Relaxed crystal structures

AlB3C3 (P6322), relaxed in r2SCAN:
{"group": "P6_322", "cell": {"a": 4.684, "c": 6.502}, "sites": [["Al", "2c", "1/3", "2/3", 0.25], ["B", "6g", 0.3272, 0, 0], ["C", "6g", 0.6625, 0, 0]]}

LaAl3C3 (Pnma), relaxed in r2SCAN:
{"group": "Pnma", "cell": {"a": 17.971, "b": 3.487, "c": 6.02}, "sites": [["La", "4c", -0.0027, 0.25, 0.7444], ["Al", "4c", 0.1391, 0.25, 0.0713], ["Al", "4c", 0.3606, 0.25, 0.0952], ["Al", "4c", 0.2349, 0.25, 0.4147], ["C", "4c", 0.1091, 0.25, 0.4178], ["C", "4c", 0.4074, 0.25, 0.416], ["C", "4c", 0.2495, 0.25, 0.0811]]}

Al3BC (Pnma), relaxed in r2SCAN:
{"group": "Pnma", "cell": {"a": 11.48, "b": 3.486, "c": 6.027}, "sites": [["Al", "4c", 0.0737, 0.25, 0.0988], ["Al", "4c", 0.2282, 0.25, 0.7527], ["Al", "4c", 0.4212, 0.25, 0.0666], ["B", "4c", 0.0139, 0.25, 0.7491], ["C", "4c", 0.2477, 0.25, 0.0864]]}

Al3BC (Ibca), relaxed in r2SCAN:
{"group": "Ibca", "cell": {"a": 9.916, "b": 9.834, "c": 9.913}, "sites": [["Al", "16f", 0.3878, 0.1492, 0.3775], ["Al", "16f", 0.3826, 0.3893, 0.1466], ["Al", "16f", 0.1507, 0.3797, 0.3898], ["B", "8b", 0.25, 0.25, 0.25], ["B", "8e", 0, 0.25, 0.9775], ["C", "8c", 0.9733, 0, 0.25], ["C", "8d", 0.25, 0.9777, 0]]}

Al3BC (R3m), relaxed in r2SCAN:
{"group": "R3m", "cell": {"a": 3.491, "c": 17.31}, "sites": [["Al", "3a", 0, 0, 0.1505], ["Al", "3a", 0, 0, 0.382], ["Al", "3a", 0, 0, 0.6144], ["B", "3a", 0, 0, 0.0065], ["C", "3a", 0, 0, 0.4999]]}
